Relaxed point defects in Al2MgSiN4 (Pmn21)

Each is one defect in a periodic cell, named by the atoms that it adds and removes. Nearby atoms may have rearranged, and its site needn't be the most stable one. Unless it was free, the lattice is the bulk crystal's, which may come from another functional.

N in place of one Al atom (Al15Mg8N33Si8, charge -2), loosely relaxed in r2SCAN:
64
Lattice="6.325 5.3306 -4.9825 6.325 -5.3306 -4.9825 -6.325 5.3306 -4.9825" pbc="T T T"
N 6.273 4.516 -12.813
Al 4.708 3.534 -12.469
Al 7.882 3.549 -12.452
N 6.409 1.124 -10.731
N 1.733 3.815 -10.652
N 4.564 3.552 -10.582
N 8.084 3.564 -10.566
N 1.806 8.86 -10.598
N 3.591 0.571 -10.408
N 9.463 0.764 -10.428
N 3.219 6.12 -10.32
Al 4.811 1.783 -9.983
Al 7.943 1.787 -9.967
Si 3.135 4.373 -9.974
Mg 6.321 4.463 -10.012
Al 1.604 7.095 -9.986
Mg 0.111 9.899 -9.944
N 1.15 1.034 -9.661
N 9.463 -1.086 -8.256
N 1.213 1.733 -8.253
N 3.148 -1.14 -8.214
N 3.168 4.231 -8.213
N -1.493 1.75 -8.065
N 4.953 1.838 -8.09
N 7.737 1.789 -8.084
N -1.423 7.104 -8.108
N 1.39 7.112 -8.113
N 6.29 -0.739 -7.952
Mg 3.106 0.89 -7.868
N -0.036 4.572 -7.901
N 6.347 4.616 -7.859
Al 1.54 3.527 -7.613
Mg 3.155 6.187 -7.567
Al 4.745 -1.758 -7.467
Si -0.086 0.9 -7.461
Si 6.317 0.961 -7.47
Al -1.604 3.546 -7.464
Al 4.768 3.591 -7.458
Al 7.911 3.574 -7.473
Si -0.01 6.29 -7.48
Al 7.879 -1.749 -7.44
Mg 9.442 0.813 -7.447
Mg -3.174 6.222 -7.355
N 0.027 1.058 -5.716
N 6.316 1.1 -5.728
N 1.765 3.527 -5.683
N 6.24 -4.116 -5.642
N 4.534 -1.75 -5.586
N -1.709 3.419 -5.598
N 4.603 3.588 -5.584
N 3.155 0.788 -5.5
Mg -0.03 4.494 -5.103
Al 4.653 -3.523 -4.957
Si 3.15 -0.895 -4.988
Mg 6.319 -0.877 -5.045
Al 1.609 1.775 -4.998
Al 4.723 1.788 -5.018
Si -3.078 4.331 -4.991
Si 3.158 4.379 -5.015
Al -1.54 1.73 -4.941
N 3.154 -1.037 -3.236
N 1.426 1.8 -3.101
N -1.381 1.781 -3.048
Si 0.043 1.01 -2.409

N in place of one Al atom (Al15Mg8N33Si8, charge -4), relaxed in r2SCAN:
64
Lattice="6.325 5.3306 -4.9825 6.325 -5.3306 -4.9825 -6.325 5.3306 -4.9825" pbc="T T T"
N 6.308 4.524 -12.863
Al 4.7 3.539 -12.462
Al 7.883 3.542 -12.45
Mg 3.148 6.109 -12.407
N 1.743 3.899 -11.017
N 6.357 1.154 -10.698
N 4.508 3.508 -10.584
N 8.104 3.534 -10.571
N 1.769 8.829 -10.582
N 3.4 0.583 -10.387
N 9.494 0.789 -10.396
N 3.125 6.075 -10.284
Al 4.716 1.755 -9.975
Al 7.95 1.757 -9.953
Mg 0.061 4.38 -9.983
Mg 6.285 4.365 -9.978
Al 1.566 7.061 -9.965
Mg 0.065 9.866 -10.004
Si 3.067 4.282 -9.882
N 1.699 3.205 -9.631
N 9.51 -1.069 -8.283
N 3.15 -1.171 -8.218
N 6.248 -0.74 -8.063
N -1.395 1.734 -8.087
N 7.749 1.744 -8.068
N 4.951 1.809 -8.089
N 3.317 4.347 -8.082
N -1.446 7.099 -8.082
N 1.362 7.104 -8.087
N 6.38 4.517 -7.918
Al 7.85 -1.828 -7.756
Mg 3.142 0.853 -7.812
N -0.072 4.593 -7.811
Al 1.613 3.528 -7.705
Al 4.767 -1.783 -7.484
Si 6.314 0.916 -7.481
Al -1.585 3.509 -7.478
Al 7.916 3.531 -7.476
Mg 3.178 6.233 -7.509
Si -0.03 0.897 -7.362
N 1.435 1.71 -7.422
Al 4.812 3.571 -7.426
Si -0.041 6.293 -7.446
N 6.209 -4.341 -5.81
N 6.303 1.04 -5.723
N 4.592 -1.795 -5.592
N -0.161 0.907 -5.627
N -1.761 3.399 -5.62
N 4.609 3.527 -5.563
N 1.755 3.628 -5.604
N 3.222 0.71 -5.459
Al 1.562 1.73 -5.354
Mg -0.05 4.481 -5.196
Al 4.799 -3.594 -5.008
Si 3.192 -0.949 -4.983
Al 4.714 1.74 -4.993
Si -3.113 4.301 -4.995
Si 3.177 4.392 -5.028
Al -1.634 1.689 -4.926
N 1.381 1.719 -3.286
N 3.167 -1.103 -3.23
N -1.402 1.799 -3.099
Si 0.013 0.938 -2.496
Mg 3.074 0.879 -2.436

N in place of one Al atom (Al15Mg8N33Si8, charge -6), loosely relaxed in r2SCAN:
64
Lattice="6.325 5.3306 -4.9825 6.325 -5.3306 -4.9825 -6.325 5.3306 -4.9825" pbc="T T T"
N 6.313 4.5 -12.828
Al 4.704 3.515 -12.478
Al 7.884 3.535 -12.427
Mg 3.047 5.956 -12.279
N 6.352 1.209 -10.692
N 4.411 3.497 -10.624
N 8.115 3.547 -10.557
N 1.758 8.829 -10.58
N 9.495 0.799 -10.465
N 3.408 0.564 -10.381
Mg 0.209 4.293 -10.124
N 3.143 6.152 -10.098
Al 4.698 1.771 -9.967
Al 7.969 1.759 -9.959
Si 2.823 4.248 -9.99
Mg 6.223 4.323 -9.982
Al 1.543 7.04 -9.958
Mg 0.052 9.826 -9.977
N 1.636 3.17 -9.421
N 9.641 -1.097 -8.42
N 3.136 -1.178 -8.213
N 6.162 -0.732 -8.176
N -1.405 1.693 -8.058
N 4.984 1.8 -8.1
N 7.765 1.763 -8.091
N -1.448 7.079 -8.085
N 1.33 7.119 -8.077
N 3.329 4.319 -8.026
Al 7.887 -1.697 -7.896
N 6.411 4.534 -7.935
Mg 3.151 0.87 -7.839
Al 1.653 3.451 -7.656
N -0.094 4.585 -7.684
Mg 3.178 6.216 -7.634
Al 4.766 -1.771 -7.491
Si 6.371 0.869 -7.471
Al -1.581 3.478 -7.468
Al 7.922 3.522 -7.48
Al 4.833 3.563 -7.462
Mg -3.235 6.206 -7.411
Si -0.049 6.286 -7.434
Si -0.042 0.866 -7.306
N 1.447 1.612 -7.281
N 8.11 -0.751 -6.429
N 6.2 -4.395 -5.782
N 6.266 1.066 -5.718
N 4.611 -1.797 -5.587
N -0.187 0.878 -5.566
N -1.775 3.379 -5.612
N 4.65 3.5 -5.617
N 1.755 3.605 -5.551
N 3.233 0.703 -5.411
Al 1.559 1.696 -5.307
Mg -0.073 4.505 -5.29
Si 3.229 4.391 -5.119
Al 4.799 -3.612 -4.996
Si 3.215 -0.953 -4.968
Al 4.713 1.742 -4.991
Si -3.117 4.281 -4.991
Al -1.627 1.7 -4.872
N 3.18 -1.112 -3.218
N 1.408 1.765 -3.221
N -1.361 1.821 -3.057
Si 0.033 0.95 -2.464

N in place of one Al atom (Al15Mg8N33Si8, charge +3, atomic moments summing to 0.7 μB), loosely relaxed in r2SCAN:
64
Lattice="6.325 5.3306 -4.9825 6.325 -5.3306 -4.9825 -6.325 5.3306 -4.9825" pbc="T T T"
N 6.32 4.56 -12.928
Al 4.739 3.536 -12.492
Al 7.894 3.545 -12.457
N 6.362 1.06 -10.712
N 4.538 3.518 -10.589
N 8.066 3.553 -10.578
N 1.788 8.853 -10.579
N 3.468 0.58 -10.483
N 1.632 3.238 -10.472
N 9.501 0.746 -10.395
N 3.129 5.994 -10.374
Al 4.83 1.774 -9.954
Al 7.921 1.774 -9.972
Mg 6.337 4.466 -10.006
Al 1.58 7.086 -9.954
N 1.078 2.134 -9.86
Si 3.217 4.325 -9.87
N 1.247 1.918 -8.515
N 3.152 -1.078 -8.208
N 9.455 -1.098 -8.185
N 3.178 4.224 -8.169
N -1.455 1.782 -8.096
N 4.945 1.812 -8.083
N 7.732 1.793 -8.094
N -1.394 7.106 -8.099
N 1.421 7.105 -8.083
N 6.335 -0.765 -7.868
N -0.011 4.574 -7.924
N 6.345 4.625 -7.774
Mg 3.212 0.863 -7.592
Al 4.747 -1.759 -7.482
Al 7.867 -1.812 -7.545
Mg 9.441 0.836 -7.507
Si -0.113 0.892 -7.539
Si 6.343 0.965 -7.461
Al -1.585 3.57 -7.478
Al 7.935 3.554 -7.472
Al 1.561 3.668 -7.479
Mg 3.176 6.203 -7.519
Si 0.01 6.294 -7.473
Al 4.776 3.562 -7.417
N 0.051 1.086 -5.821
N 6.331 1.092 -5.722
N 6.522 -4.009 -5.571
N 4.544 -1.786 -5.612
N -1.726 3.476 -5.597
N 1.774 3.528 -5.632
N 4.592 3.578 -5.554
N 3.17 0.769 -5.475
Mg 6.386 4.468 -5.053
Si 3.14 -0.937 -4.994
Mg 6.203 -0.787 -5.027
Al -1.565 1.718 -5.002
Al 1.626 1.762 -5.032
Al 4.743 1.785 -4.995
Si -3.125 4.268 -4.959
Si 3.169 4.37 -4.964
Mg 0.008 4.456 -5.032
Al 4.615 -3.502 -4.948
N 3.17 -1.07 -3.25
N -1.363 1.777 -3.084
N 1.449 1.774 -3.149
Mg 3.188 0.859 -2.562
Si 0.072 1.009 -2.53

N in place of one Al atom (Al15Mg8N33Si8, charge +1, atomic moments summing to 0.7 μB), loosely relaxed in r2SCAN:
64
Lattice="6.325 5.3306 -4.9825 6.325 -5.3306 -4.9825 -6.325 5.3306 -4.9825" pbc="T T T"
N 6.324 4.57 -12.929
Al 4.746 3.542 -12.488
Al 7.905 3.548 -12.465
N 6.382 1.075 -10.71
N 4.551 3.515 -10.589
N 8.07 3.558 -10.578
N 1.805 8.847 -10.586
N 1.61 3.334 -10.459
N 3.375 0.641 -10.355
N 9.514 0.752 -10.401
N 3.122 5.975 -10.367
Al 4.786 1.729 -9.981
Al 7.933 1.778 -9.973
Mg 6.327 4.46 -10.005
Al 1.587 7.091 -9.963
N 1.153 2.076 -9.866
Si 3.176 4.276 -9.893
N 1.255 1.904 -8.433
N 3.165 -1.134 -8.213
N 9.457 -1.094 -8.188
N 3.171 4.207 -8.174
N -1.468 1.781 -8.09
N 4.966 1.818 -8.091
N 7.746 1.789 -8.091
N -1.405 7.107 -8.101
N 1.41 7.103 -8.089
N 6.34 -0.763 -7.881
N -0.023 4.578 -7.902
Mg 3.15 0.881 -7.84
N 6.348 4.619 -7.789
Al 4.748 -1.762 -7.478
Al 7.872 -1.813 -7.501
Mg 9.454 0.837 -7.499
Si -0.083 0.927 -7.548
Si 6.341 0.966 -7.465
Al -1.599 3.568 -7.468
Al 1.544 3.627 -7.49
Al 7.939 3.558 -7.472
Mg 3.173 6.19 -7.536
Si 0.001 6.294 -7.465
Al 4.777 3.556 -7.429
Mg -3.138 6.193 -7.395
N 0.053 1.077 -5.811
N 6.331 1.084 -5.721
N 6.467 -4.021 -5.586
N 4.545 -1.768 -5.604
N -1.728 3.434 -5.595
N 1.771 3.534 -5.628
N 4.599 3.585 -5.557
N 3.163 0.777 -5.528
Mg 6.417 4.499 -5.064
Al 4.662 -3.498 -4.959
Si 3.144 -0.911 -5.005
Mg 6.235 -0.811 -5.013
Al -1.565 1.702 -4.994
Al 1.632 1.757 -5.027
Al 4.727 1.775 -5.01
Si -3.1 4.333 -4.983
Si 3.168 4.375 -4.968
Mg -0.015 4.46 -5.047
N 3.165 -1.042 -3.252
N -1.355 1.763 -3.073
N 1.46 1.772 -3.134
Si 0.085 1.006 -2.484

N in place of one Al atom (Al15Mg8N33Si8, charge -1, atomic moments summing to 0.7 μB), loosely relaxed in r2SCAN:
64
Lattice="6.325 5.3306 -4.9825 6.325 -5.3306 -4.9825 -6.325 5.3306 -4.9825" pbc="T T T"
N 6.275 4.529 -12.849
Al 4.709 3.532 -12.472
Al 7.885 3.549 -12.455
N 6.385 1.107 -10.728
N 4.574 3.556 -10.586
N 8.081 3.566 -10.57
N 1.737 3.781 -10.635
N 1.809 8.858 -10.593
N 3.462 0.631 -10.419
N 9.485 0.766 -10.428
N 3.229 6.123 -10.317
Al 4.779 1.776 -9.99
Al 7.933 1.783 -9.977
Si 3.142 4.372 -9.978
Mg 6.323 4.462 -9.998
Al 1.613 7.091 -9.98
Mg 0.08 9.803 -9.983
N 1.093 1.007 -9.631
N 9.464 -1.088 -8.261
N 1.203 1.702 -8.308
N 3.148 -1.121 -8.213
N 3.171 4.222 -8.219
N -1.495 1.764 -8.052
N 4.946 1.825 -8.097
N 7.738 1.789 -8.093
N -1.415 7.105 -8.117
N 1.395 7.11 -8.105
N 6.302 -0.741 -7.944
N -0.035 4.57 -7.914
Mg 3.126 0.884 -7.765
N 6.351 4.611 -7.835
Al 1.536 3.543 -7.635
Mg 3.161 6.182 -7.568
Al 4.749 -1.746 -7.472
Mg 9.437 0.814 -7.452
Si 6.322 0.964 -7.477
Al -1.603 3.564 -7.457
Al 4.763 3.576 -7.467
Al 7.923 3.563 -7.471
Si -0.009 6.287 -7.482
Al 7.889 -1.745 -7.434
Si -0.12 0.891 -7.445
Mg -3.16 6.219 -7.407
N 0.031 1.071 -5.724
N 6.326 1.107 -5.735
N 1.771 3.521 -5.702
N 6.31 -4.092 -5.583
N 4.542 -1.747 -5.592
N -1.707 3.463 -5.582
N 4.599 3.58 -5.594
N 3.153 0.788 -5.498
Mg 6.322 -0.859 -5.056
Mg 0.002 4.485 -5.088
Si 3.151 -0.902 -4.99
Al 1.614 1.783 -4.996
Al 4.731 1.781 -5.021
Si -3.094 4.356 -4.988
Si 3.161 4.377 -5.02
Al 4.648 -3.496 -4.94
Al -1.541 1.755 -4.932
N 3.155 -1.04 -3.241
N 1.432 1.803 -3.101
N -1.359 1.779 -3.018
Si 0.07 0.994 -2.423

N in place of one Al atom (Al15Mg8N33Si8, charge -3, atomic moments summing to 0.7 μB), loosely relaxed in r2SCAN:
64
Lattice="6.325 5.3306 -4.9825 6.325 -5.3306 -4.9825 -6.325 5.3306 -4.9825" pbc="T T T"
N 6.307 4.526 -12.866
Al 4.713 3.534 -12.464
Al 7.885 3.542 -12.458
Mg 3.171 6.147 -12.46
N 1.772 3.82 -10.95
N 6.359 1.13 -10.704
N 4.518 3.495 -10.576
N 8.094 3.532 -10.576
N 1.77 8.832 -10.585
N 3.376 0.607 -10.391
N 9.492 0.78 -10.378
N 3.126 6.061 -10.334
Al 4.726 1.734 -9.973
Al 7.943 1.758 -9.956
Mg 6.295 4.374 -9.981
Al 1.573 7.067 -9.971
Mg 0.069 9.877 -10.01
Si 3.127 4.306 -9.896
N 1.629 3.202 -9.681
N 9.499 -1.074 -8.254
N 3.151 -1.165 -8.222
N -1.38 1.744 -8.091
N 7.744 1.75 -8.072
N 4.947 1.808 -8.085
N 3.274 4.338 -8.113
N -1.433 7.093 -8.085
N 1.377 7.099 -8.091
N 6.258 -0.743 -8.03
N 6.367 4.524 -7.919
Al 7.836 -1.812 -7.761
N -0.039 4.582 -7.844
Mg 3.163 0.832 -7.741
Al 1.61 3.524 -7.614
Al 4.754 -1.794 -7.492
Si 6.315 0.929 -7.482
N 1.447 1.712 -7.46
Al -1.579 3.514 -7.481
Al 7.911 3.538 -7.478
Mg 3.179 6.233 -7.489
Si -0.025 6.289 -7.454
Si -0.018 0.9 -7.373
Al 4.8 3.574 -7.435
N 6.217 -4.321 -5.808
N 6.314 1.027 -5.725
N 4.569 -1.806 -5.604
N -0.147 0.92 -5.634
N -1.758 3.419 -5.622
N 4.601 3.531 -5.568
N 1.755 3.622 -5.591
N 3.22 0.711 -5.455
Al 1.565 1.726 -5.328
Mg -0.05 4.477 -5.166
Al 4.797 -3.594 -5.006
Si 3.178 -0.955 -4.985
Mg 6.303 -0.939 -5.004
Al 4.719 1.742 -4.993
Si -3.12 4.319 -4.997
Si 3.179 4.389 -5.006
Al -1.632 1.697 -4.944
N 1.381 1.736 -3.263
N 3.168 -1.103 -3.234
N -1.411 1.789 -3.113
Si 0.007 0.942 -2.495
Mg 3.083 0.873 -2.451

N in place of one Al atom (Al15Mg8N33Si8, charge -5, atomic moments summing to 0.7 μB), loosely relaxed in r2SCAN:
64
Lattice="6.325 5.3306 -4.9825 6.325 -5.3306 -4.9825 -6.325 5.3306 -4.9825" pbc="T T T"
N 6.313 4.509 -12.843
Al 4.705 3.523 -12.473
Al 7.884 3.535 -12.435
Mg 3.045 5.96 -12.258
N 1.812 4.418 -11.275
N 6.355 1.17 -10.701
N 4.466 3.503 -10.603
N 8.11 3.534 -10.56
N 1.764 8.83 -10.583
N 9.49 0.788 -10.463
N 3.405 0.572 -10.377
N 3.158 6.147 -10.128
Al 7.963 1.747 -9.958
Al 4.712 1.762 -9.979
Mg 0.155 4.326 -10.039
Mg 6.257 4.346 -9.984
Al 1.554 7.055 -9.957
Mg 0.054 9.834 -9.99
Si 2.942 4.253 -9.925
N 1.681 3.122 -9.502
N 9.594 -1.089 -8.379
N 3.144 -1.18 -8.213
N 6.196 -0.731 -8.121
N -1.421 1.696 -8.063
N 7.757 1.737 -8.075
N 4.96 1.807 -8.103
N 3.307 4.316 -8.076
N -1.451 7.084 -8.086
N 1.338 7.113 -8.08
N 6.397 4.528 -7.93
Al 7.875 -1.741 -7.833
Mg 3.14 0.859 -7.838
N -0.081 4.582 -7.774
Al 1.612 3.504 -7.657
Mg 3.183 6.226 -7.613
Al 4.769 -1.774 -7.478
Si 6.325 0.9 -7.478
Al -1.59 3.482 -7.48
Al 7.919 3.518 -7.479
Al 4.821 3.569 -7.459
N 1.433 1.67 -7.368
Mg -3.242 6.204 -7.409
Si -0.047 6.285 -7.447
Si -0.044 0.88 -7.337
N 6.196 -4.381 -5.783
N 6.278 1.062 -5.723
N 4.604 -1.799 -5.58
N -0.161 0.899 -5.594
N -1.758 3.4 -5.621
N 4.625 3.509 -5.611
N 1.751 3.618 -5.582
N 3.218 0.705 -5.441
Al 1.564 1.717 -5.328
Mg -0.064 4.496 -5.235
Si 3.209 4.394 -5.088
Al 4.785 -3.615 -4.997
Si 3.203 -0.953 -4.974
Al 4.708 1.74 -4.997
Si -3.113 4.287 -4.993
Al -1.609 1.713 -4.888
N 3.17 -1.105 -3.223
N 1.403 1.755 -3.232
N -1.364 1.818 -3.068
Si 0.03 0.947 -2.466

N in place of one Si atom (Al16Mg8N33Si7, charge +1), loosely relaxed in r2SCAN:
64
Lattice="6.325 5.3306 -4.9825 6.325 -5.3306 -4.9825 -6.325 5.3306 -4.9825" pbc="T T T"
N 6.316 4.787 -12.845
Al 4.713 3.625 -12.434
Al 7.918 3.624 -12.435
N 6.314 1.094 -10.689
N 1.734 3.505 -10.569
N 4.549 3.563 -10.565
N 8.082 3.562 -10.566
N 1.747 8.892 -10.575
N 3.135 0.77 -10.362
N 9.498 0.77 -10.359
N 3.126 6.073 -10.382
Mg 6.316 4.472 -10.057
Al 1.533 1.734 -9.968
Al 4.721 1.781 -9.958
Al 7.909 1.78 -9.962
Al 1.568 7.119 -9.965
Si 3.126 4.355 -9.949
N 3.174 -1.079 -8.204
N 9.456 -1.079 -8.203
N 3.105 4.191 -8.2
N 4.907 1.773 -8.075
N 7.725 1.773 -8.079
N -1.399 7.181 -8.072
N 1.379 7.179 -8.075
N -1.225 1.683 -7.992
N 1.213 1.69 -8.002
N 6.314 -0.769 -7.879
N -0.009 4.607 -7.906
N 6.315 4.555 -7.936
Al 4.754 -1.799 -7.484
Al 7.875 -1.799 -7.487
Mg 3.147 0.847 -7.518
Mg 9.483 0.846 -7.516
Si 6.317 0.948 -7.452
N -0.016 1.007 -7.455
Al 4.738 3.549 -7.48
Al 7.892 3.548 -7.482
Al 1.503 3.563 -7.451
Mg 3.144 6.191 -7.54
Si -0.01 6.326 -7.451
Al -1.522 3.566 -7.449
N -0.012 1.094 -5.939
N 6.316 -4.27 -5.762
N 6.314 1.09 -5.708
N 4.573 -1.828 -5.582
N -1.763 3.557 -5.592
N 1.745 3.557 -5.594
N 4.557 3.561 -5.59
N 3.178 0.742 -5.4
Mg 6.316 -0.854 -5.054
Al -1.629 1.767 -5.057
Al 1.607 1.766 -5.061
Al 4.774 -3.599 -4.983
Si 3.179 -0.976 -4.967
Al 4.735 1.788 -4.979
Si -3.173 4.38 -4.967
Si 3.151 4.38 -4.965
Mg -0.009 4.486 -5.002
Mg 6.315 4.485 -5.037
N 3.2 -1.142 -3.219
N -1.4 1.755 -3.171
N 1.382 1.755 -3.174
Mg 3.161 0.858 -2.558
Si -0.008 0.929 -2.526

N in place of one Si atom (Al16Mg8N33Si7, charge +3), loosely relaxed in r2SCAN:
64
Lattice="6.325 5.3306 -4.9825 6.325 -5.3306 -4.9825 -6.325 5.3306 -4.9825" pbc="T T T"
N 6.222 4.837 -12.796
Al 4.633 3.53 -12.449
Al 7.934 3.595 -12.391
N 6.328 1.089 -10.702
N 1.744 3.588 -10.743
N 4.563 3.549 -10.594
N 1.73 8.888 -10.553
N 3.187 0.74 -10.451
N 8.071 3.548 -10.546
N 9.502 0.748 -10.411
N 3.141 6.069 -10.301
Al 1.709 1.866 -10.069
Si 3.116 4.334 -10.065
Al 4.74 1.754 -9.973
Al 7.916 1.76 -9.957
Mg 6.315 4.394 -9.96
Al 1.54 7.125 -9.947
N 2.173 2.446 -8.289
N 3.025 3.904 -8.311
N 9.465 -1.055 -8.227
N 3.138 -1.043 -8.194
N 4.983 1.763 -8.11
N 7.75 1.759 -8.073
N -1.426 7.156 -8.101
N 1.358 7.176 -8.066
N -1.185 1.62 -7.956
N 6.278 -0.769 -7.889
N -0.077 4.619 -7.907
N 6.287 4.559 -7.877
Al 7.844 -1.784 -7.594
Al 4.734 -1.78 -7.454
Mg 9.408 0.82 -7.456
Mg 3.259 0.89 -7.514
Si 6.34 0.935 -7.454
Al 4.766 3.477 -7.468
Al 7.882 3.531 -7.458
Mg 3.12 6.218 -7.548
Si -0.042 6.335 -7.451
Al -1.573 3.584 -7.408
N -0.42 0.729 -7.271
Al 1.393 3.72 -7.314
N -0.105 0.999 -5.954
N 6.401 -4.223 -5.694
N 6.317 1.077 -5.711
N 4.569 -1.841 -5.551
N -1.781 3.525 -5.564
N 4.529 3.541 -5.607
N 1.68 3.569 -5.519
N 3.16 0.723 -5.41
Mg 6.33 -0.874 -5.074
Al 1.621 1.747 -5.052
Mg 6.303 4.501 -5.075
Al 4.78 -3.623 -5.033
Si 3.169 -0.994 -4.951
Al -1.658 1.786 -4.951
Al 4.734 1.763 -4.998
Si -3.192 4.391 -4.971
Si 3.149 4.38 -4.973
Mg -0.079 4.52 -4.955
N 3.177 -1.162 -3.208
N 1.366 1.738 -3.2
N -1.414 1.75 -3.093
Mg 3.148 0.826 -2.596
Si 0.005 0.939 -2.475

N in place of one Si atom (Al16Mg8N33Si7, charge -1), loosely relaxed in r2SCAN:
64
Lattice="6.325 5.3306 -4.9825 6.325 -5.3306 -4.9825 -6.325 5.3306 -4.9825" pbc="T T T"
N 6.325 4.141 -12.807
Al 4.733 3.438 -12.473
Al 7.916 3.437 -12.474
Mg 3.268 6.175 -12.529
N 6.324 1.099 -10.691
N 1.734 3.546 -10.569
N 4.517 3.508 -10.581
N 8.133 3.508 -10.582
Mg 6.325 4.54 -10.551
N 1.74 8.874 -10.584
N 3.185 6.081 -10.419
N 3.111 0.778 -10.321
N 9.54 0.78 -10.32
Si 3.159 4.366 -9.961
Al 1.601 7.082 -9.979
Al 1.521 1.781 -9.922
Al 4.727 1.773 -9.944
Al 7.921 1.773 -9.945
Mg -0.001 9.783 -9.819
N 3.16 -1.114 -8.197
N 9.489 -1.114 -8.197
N 3.171 4.236 -8.21
N 4.905 1.755 -8.063
N 7.744 1.755 -8.064
N -1.466 6.983 -8.094
N 1.465 6.983 -8.095
N -1.254 1.901 -8.015
N 1.254 1.901 -8.014
N 6.324 4.573 -7.989
N 6.324 -0.767 -7.902
N -0.001 4.593 -7.868
Al 4.759 -1.777 -7.478
Al 7.89 -1.777 -7.479
Mg 3.057 0.844 -7.546
Si 6.325 0.938 -7.453
Al 4.782 3.557 -7.502
Al 7.867 3.557 -7.503
Mg 3.219 6.166 -7.496
Si 0 6.29 -7.463
N 0.001 1.324 -7.444
Al -1.567 3.644 -7.444
Al 1.566 3.645 -7.444
N 0 1.319 -5.931
N 6.325 -4.29 -5.732
N 6.326 1.067 -5.711
N 4.591 -1.784 -5.586
N 4.584 3.543 -5.601
N -1.785 3.612 -5.581
N 1.786 3.612 -5.581
N 3.141 0.752 -5.436
Si 3.164 -0.964 -4.979
Mg 6.325 -0.853 -4.994
Al -1.597 1.818 -5.043
Al 1.596 1.817 -5.043
Al 4.726 1.751 -4.996
Mg 0 4.479 -5.029
Al 4.804 -3.548 -4.939
Si -3.203 4.381 -4.95
Si 3.203 4.383 -4.95
N 3.153 -1.095 -3.229
N -1.387 1.782 -3.146
N 1.386 1.782 -3.147
Mg 3.105 0.835 -2.514
Si -0.001 0.921 -2.517

N in place of one Si atom (Al16Mg8N33Si7, charge -3), loosely relaxed in r2SCAN:
64
Lattice="6.325 5.3306 -4.9825 6.325 -5.3306 -4.9825 -6.325 5.3306 -4.9825" pbc="T T T"
N 6.323 4.27 -12.797
Mg 3.326 6.201 -12.558
Al 4.739 3.486 -12.5
Al 7.908 3.486 -12.501
N 6.325 1.084 -10.705
N 4.51 3.499 -10.601
N 8.139 3.5 -10.602
N 1.741 3.604 -10.586
Mg 6.325 4.544 -10.569
N 1.764 8.862 -10.567
N 3.165 0.75 -10.366
N 9.486 0.751 -10.366
N 3.187 6.081 -10.417
Al 1.51 1.77 -10.099
Al 4.729 1.77 -9.953
Al 7.921 1.77 -9.954
Al 1.606 7.081 -9.991
Si 3.161 4.366 -9.947
Mg 0 9.866 -9.88
N 3.155 -1.074 -8.219
N 9.494 -1.073 -8.22
N 1.299 1.846 -8.245
N -1.297 1.851 -8.244
N 3.15 4.216 -8.198
N 4.894 1.741 -8.07
N 7.756 1.742 -8.071
N -1.441 7.031 -8.11
N 1.44 7.032 -8.112
N 6.324 -0.763 -7.922
N 6.324 4.46 -7.873
N 0 4.63 -7.923
Mg 3 0.869 -7.574
Al 4.728 -1.74 -7.46
Al 7.92 -1.739 -7.461
Si 6.325 0.94 -7.472
Al -1.47 3.513 -7.485
Al 1.467 3.509 -7.485
Al 4.774 3.547 -7.48
Al 7.876 3.547 -7.481
Mg -3.146 6.132 -7.479
Mg 3.146 6.132 -7.48
Si 0 6.296 -7.486
N 0.003 1.869 -7.428
N 6.325 -4.292 -5.878
N 6.325 1.076 -5.729
N 4.584 -1.727 -5.603
N -1.76 3.533 -5.599
N 1.761 3.532 -5.6
N 4.56 3.53 -5.583
N 3.138 0.752 -5.433
Al 4.816 -3.56 -5.115
Mg 0 4.438 -5.053
Si 3.164 -0.965 -4.966
Mg 6.325 -0.854 -5.011
Al 4.72 1.75 -5.007
Si -3.168 4.364 -4.973
Si 3.166 4.365 -4.973
Al -1.603 1.773 -4.887
Al 1.602 1.773 -4.887
N -0.001 0.986 -4.793
N 3.173 -1.113 -3.217
N -1.542 1.836 -2.982
N 1.542 1.837 -2.982
Si 0 0.918 -2.841

N in place of one Si atom (Al16Mg8N33Si7, charge -5), loosely relaxed in r2SCAN:
64
Lattice="6.325 5.3306 -4.9825 6.325 -5.3306 -4.9825 -6.325 5.3306 -4.9825" pbc="T T T"
N 6.413 4.15 -13.203
Al 7.892 3.512 -12.526
Al 4.896 4.435 -12.368
N 4.99 6.311 -12.026
N 6.33 1.071 -10.689
N 8.134 3.51 -10.617
N 1.764 3.573 -10.566
N 4.57 3.634 -10.585
N 1.833 8.831 -10.621
N 9.483 0.73 -10.489
N 3.196 0.726 -10.403
N 3.011 6.077 -10.267
Al 7.955 1.739 -10.02
Al 4.721 1.811 -10.042
Mg 6.388 4.353 -9.952
Mg 0.023 4.477 -9.977
Al 1.538 1.752 -9.945
Si 3.138 4.393 -9.907
Al 1.538 7.122 -9.896
N 3.197 -1.104 -8.232
N 9.478 -0.954 -8.229
N -1.634 1.895 -8.218
N 1.551 1.863 -8.16
N 3.205 4.257 -8.179
N 4.91 1.764 -8.133
N 7.688 1.795 -8.139
N -1.422 6.878 -8.117
N 1.437 7.019 -8.034
N 6.34 -0.751 -7.9
N 0.053 4.535 -7.873
N 6.332 4.466 -7.808
Mg 3.088 0.85 -7.579
Mg 3.203 6.182 -7.601
Al 4.761 -1.782 -7.471
Si 6.302 0.961 -7.493
Al 1.602 3.485 -7.484
Al 4.744 3.522 -7.467
Al 7.912 3.549 -7.486
Al -1.567 3.584 -7.539
Mg -3.135 6.203 -7.474
Si -0.012 6.257 -7.47
Al 7.974 -1.728 -7.445
Mg 9.372 0.959 -7.428
N 6.346 -4.237 -5.868
N 6.314 1.106 -5.747
N -1.723 3.537 -5.653
N 4.59 -1.751 -5.58
N 1.757 3.533 -5.576
N 4.522 3.514 -5.611
N 3.189 0.754 -5.459
Al -1.526 1.638 -5.259
Mg 6.351 4.49 -5.162
Al 4.784 -3.603 -5.064
Si 3.172 -0.937 -4.991
Si -3.115 4.347 -4.993
Mg 0.004 4.433 -5.048
Si 3.161 4.387 -4.98
Al 1.655 1.759 -4.924
Al 4.741 1.78 -4.92
N 0.088 0.926 -4.774
N 3.118 -1.031 -3.252
N -1.478 1.847 -3.08
N 1.576 1.88 -3.011
Si 0.032 0.989 -2.852
